Relaxed structures from a DFT study of a free-standing (111) film of 5 cation layers cut from polar orthorhombic (Pca21) ZrO2; polar axis c, at -1.5% biaxial strain, bare

They can include metastable forms, forms that only their symmetry keeps from distorting, and reference structures, such as a clean host or a free molecule. Many lattices were held, and may come from another functional. Learned potentials proposed many of the starting structures, and made any amorphous part.

A bulk crystal (8 O and 4 Zr atoms), relaxed in r2SCAN+rVV10 with the lattice of the film's plane held:
12
Lattice="7.0673 0 0 3.518 6.2821 0 3.516 1.9924 3.0037" pbc="T T T"
O 4.648 2.657 0.496
O 1.635 2.044 0.567
O 7.215 5.218 0.893
Zr 3.493 1.08 1.327
Zr 8.773 3.949 1.518
Zr 5.37 4.295 1.452
Zr 10.648 7.166 1.619
O 10.451 5.06 1.667
O 6.925 2.913 2.166
O 5.44 6.345 2.317
O 8.67 7.089 2.462
O 9.933 2.619 2.729

A film (40 O and 20 Zr atoms), relaxed in r2SCAN+rVV10:
60
Lattice="7.0673 0 0 3.518 6.2821 0 0 0 28.2" pbc="T T F"
O 8.167 4.271 6.983
O 5.08 3.731 7.1
O 7.053 0.508 7.23
O 3.344 0.541 7.587
Zr 6.997 2.876 7.863
Zr 5.109 5.673 8.024
Zr 8.824 5.897 7.992
Zr 3.637 2.573 8.226
O 3.325 4.585 8.734
O 5.396 1.708 8.802
O 1.615 2.325 8.827
O 6.481 4.403 9.156
O 4.704 6.281 9.954
O 8.611 5.773 10.051
O 3.61 2.558 10.343
Zr 3.442 4.766 10.897
Zr 1.778 1.676 11.012
O 6.904 2.452 10.988
Zr 5.216 1.36 11.098
Zr 7.07 4.572 11.175
O 3.342 0.303 11.727
O 8.917 3.743 11.75
O 5.118 4.361 11.873
O 6.477 0.051 12.159
O 4.683 2.004 13
O 1.554 1.499 13.083
O 7.121 4.538 13.385
Zr 3.431 0.476 13.925
O 3.346 4.43 14.009
Zr 8.718 3.356 14.135
Zr 5.305 3.667 14.062
Zr 7.071 0.272 14.19
O 6.847 2.275 14.758
O 5.35 5.736 14.766
O 5.119 0.046 14.885
O 2.92 2.04 15.205
O 8.191 3.96 16.041
O 5.087 3.486 16.131
O 7.118 0.257 16.407
Zr 6.94 2.441 16.942
O 3.338 0.135 17.022
Zr 8.817 5.64 17.06
Zr 3.525 2.285 17.246
Zr 5.149 5.36 17.199
O 5.346 1.43 17.817
O 3.283 4.283 17.783
O 1.562 1.998 17.942
O 6.445 4.012 18.23
O 8.538 5.471 19.099
O 4.685 5.935 19.1
O 3.562 2.274 19.436
Zr 1.75 1.44 20.031
O 6.823 2.099 20.043
Zr 5.137 0.937 20.135
Zr 3.367 4.49 20.126
Zr 6.887 4.273 20.223
O 3.253 0.128 20.848
O 8.736 3.442 20.829
O 5.086 3.936 20.988
O 9.886 6.053 21.217

A film (40 O and 20 Zr atoms), relaxed in r2SCAN+rVV10:
60
Lattice="7.0673 0 0 3.518 6.2821 0 0 0 28.3" pbc="T T F"
O 5.124 3.25 6.99
O 8.239 4.191 7.153
O 6.989 0.569 7.282
O 3.449 0.523 7.623
Zr 6.87 2.904 7.904
Zr 8.838 5.863 8.051
Zr 3.701 2.561 8.271
Zr 5.084 6.141 8.3
O 3.474 4.628 8.748
O 1.645 2.008 8.759
O 5.404 1.682 9.019
O 6.331 4.48 9.188
O 8.599 5.69 10.111
O 1.045 0.081 10.213
O 3.561 2.607 10.426
Zr 3.415 4.742 10.959
O 6.891 2.494 11.057
Zr 5.204 1.332 11.175
Zr 1.78 1.746 11.17
Zr 7.016 4.579 11.24
O 3.323 0.324 11.777
O 8.885 3.77 11.874
O 5.081 4.4 11.978
O 6.382 0.045 12.277
O 4.628 2.037 13.074
O 1.526 1.504 13.184
O 7.089 4.563 13.464
Zr 3.412 0.489 14.01
Zr 5.276 3.684 14.146
O 3.314 4.446 14.137
Zr 8.684 3.381 14.24
Zr 7.037 0.278 14.283
O 6.815 2.291 14.837
O 5.326 5.752 14.858
O 5.083 0.074 14.99
O 2.878 2.047 15.3
O 8.143 3.985 16.131
O 5.056 3.494 16.22
O 7.089 0.276 16.497
Zr 6.904 2.455 17.03
O 3.305 0.152 17.129
Zr 8.787 5.659 17.158
Zr 3.492 2.298 17.337
Zr 5.119 5.37 17.285
O 5.317 1.443 17.913
O 3.247 4.299 17.866
O 1.526 2.025 18.034
O 6.406 4.024 18.324
O 8.505 5.485 19.193
O 4.644 5.955 19.185
O 3.53 2.292 19.527
Zr 1.716 1.455 20.119
O 6.789 2.115 20.142
Zr 5.103 0.954 20.229
Zr 3.334 4.507 20.217
Zr 6.856 4.286 20.315
O 3.217 0.144 20.937
O 8.705 3.456 20.92
O 5.053 3.955 21.081
O 9.851 6.067 21.31

A film (40 O and 20 Zr atoms), relaxed in r2SCAN+rVV10:
60
Lattice="7.0673 0 0 3.518 6.2821 0 0 0 28.2" pbc="T T F"
O 8.129 4.277 6.986
O 5.043 3.736 7.103
O 7.016 0.513 7.232
O 3.306 0.548 7.591
Zr 6.958 2.882 7.867
Zr 5.072 5.678 8.026
Zr 8.787 5.902 7.993
Zr 3.599 2.579 8.229
O 3.289 4.591 8.737
O 5.36 1.714 8.805
O 1.578 2.333 8.83
O 6.443 4.41 9.159
O 1.148 0.008 9.955
O 8.576 5.779 10.053
O 3.575 2.566 10.345
Zr 3.41 4.775 10.9
Zr 1.744 1.683 11.014
O 6.871 2.461 10.992
Zr 5.183 1.368 11.098
Zr 7.039 4.581 11.178
O 3.31 0.311 11.727
O 8.886 3.75 11.754
O 5.087 4.373 11.875
O 6.442 0.06 12.16
O 4.649 2.017 12.999
O 1.524 1.505 13.083
O 7.094 4.549 13.386
Zr 3.406 0.485 13.926
O 3.319 4.44 14.011
Zr 8.693 3.365 14.133
Zr 5.279 3.677 14.06
Zr 7.046 0.281 14.19
O 6.82 2.285 14.754
O 5.324 5.744 14.767
O 5.094 0.059 14.885
O 2.889 2.049 15.205
O 8.162 3.972 16.037
O 5.06 3.495 16.129
O 7.094 0.268 16.404
Zr 6.915 2.452 16.939
O 3.313 0.146 17.02
Zr 8.793 5.651 17.058
Zr 3.499 2.295 17.245
Zr 5.126 5.369 17.195
O 5.322 1.44 17.815
O 3.256 4.294 17.779
O 1.536 2.01 17.939
O 6.419 4.022 18.227
O 8.512 5.483 19.097
O 4.659 5.946 19.096
O 3.536 2.285 19.434
Zr 1.724 1.45 20.027
O 6.798 2.11 20.04
Zr 5.111 0.949 20.133
Zr 3.341 4.501 20.123
Zr 6.862 4.284 20.22
O 3.226 0.139 20.846
O 8.71 3.452 20.826
O 5.061 3.945 20.985
O 9.862 6.065 21.214
